Relaxed surfaces of Sr4AlScBi2O12 (P-1)

Miller indices refer to the conventional cell with roughly a = 5.7 Å, b = 5.7 Å, c = 8.1 Å, alpha = 90.1°, beta = 89.9°, gamma = 90.1°. A slab's termination, or an adsorbate's site, needn't be the most stable one. Unless it was free, the lattice is the bulk crystal's, which may come from another functional.

A (001) slab (2 Al, 4 Bi, 24 O, 2 Sc and 8 Sr atoms), relaxed in r2SCAN+rVV10 with the first 18 atoms held:
40
Lattice="5.6968 0 0 0.0021 5.6818 0 0 0 29.8785" pbc="T T F"
Bi 0.019 2.814 11.991
Sc 2.868 5.655 11.991
O 1.164 1.117 12.227
O 1.717 3.96 12.239
O 3.216 0.023 14.016
Sr 2.859 2.698 14.075
O 5.384 2.866 14.107
Sr 0.039 5.519 14.08
O 1.289 1.34 15.772
O 1.494 4.07 15.776
Al 0.025 2.805 16.027
Bi 2.874 5.646 16.027
O 4.253 1.539 16.278
O 4.457 4.27 16.283
O 0.363 2.743 17.947
Sr 0.011 0.091 17.975
Sr 2.887 2.911 17.979
O 2.53 5.587 18.038
O 1.508 2.03 7.63
O 1.545 3.561 7.614
Bi 3.113 0.01 7.719
Al 5.653 2.852 8.234
O 4.498 1.501 8.257
O 4.587 4.266 8.277
Sr 2.893 2.908 9.797
O 2.544 5.624 9.772
Sr 0.042 0.084 9.976
O 0.427 2.774 9.974
O 4.026 1.659 11.717
O 4.567 4.512 11.772
O 4.009 1.666 19.838
O 4.619 4.527 19.863
Bi 0.043 2.791 20.044
Sc 2.872 5.614 20.155
O 1.144 1.061 20.284
O 1.785 3.88 20.281
Sr 2.949 2.573 21.987
Sr 5.606 5.493 21.992
O 5.469 2.867 22.139
O 3.178 0.087 22.155

A (001) slab (3 Al, 6 Bi, 36 O, 3 Sc and 12 Sr atoms), relaxed in r2SCAN+rVV10 with the first 26 atoms held:
60
Lattice="5.6968 0 0 0.0021 5.6818 0 0 0 37.9501" pbc="T T F"
O 3.216 0.023 14.016
Sr 2.859 2.698 14.075
O 5.384 2.866 14.107
Sr 0.039 5.519 14.08
O 1.289 1.34 15.772
O 1.494 4.07 15.776
Al 0.025 2.805 16.027
Bi 2.874 5.646 16.027
O 4.253 1.539 16.278
O 4.457 4.27 16.283
O 0.363 2.743 17.947
Sr 0.011 0.091 17.975
Sr 2.887 2.911 17.979
O 2.53 5.587 18.038
O 4.029 1.649 19.815
O 4.582 4.493 19.827
Bi 0.031 2.796 20.063
Sc 2.88 5.636 20.063
O 1.176 1.098 20.299
O 1.729 3.942 20.311
O 3.228 0.005 22.087
Sr 2.871 2.68 22.147
O 5.395 2.848 22.178
Sr 0.051 5.5 22.151
O 1.301 1.321 23.843
O 1.506 4.052 23.848
O 1.56 3.564 7.64
Bi 3.14 0.006 7.719
O 1.526 2.033 7.653
O 4.517 1.496 8.271
Al 5.672 2.849 8.268
O 4.601 4.263 8.295
Sr 2.906 2.902 9.813
O 2.555 5.626 9.77
Sr 0.052 0.083 10
O 0.436 2.767 10.006
O 4.045 1.647 11.72
O 4.56 4.493 11.771
Sc 2.875 5.65 11.922
Bi 0.027 2.808 12.042
O 1.188 1.114 12.243
O 1.706 3.992 12.246
Al 0.035 2.786 24.08
Bi 2.891 5.627 24.105
O 4.275 1.52 24.337
O 4.475 4.246 24.343
Sr 0.038 0.066 26.019
O 0.369 2.728 26.015
Sr 2.901 2.888 26.028
O 2.569 5.569 26.115
O 4.023 1.657 27.905
O 4.647 4.519 27.929
Bi 0.062 2.775 28.109
Sc 2.897 5.598 28.229
O 1.165 1.044 28.344
O 1.806 3.864 28.341
Sr 2.969 2.56 30.053
Sr 5.631 5.479 30.058
O 3.199 0.07 30.226
O 5.492 2.85 30.205
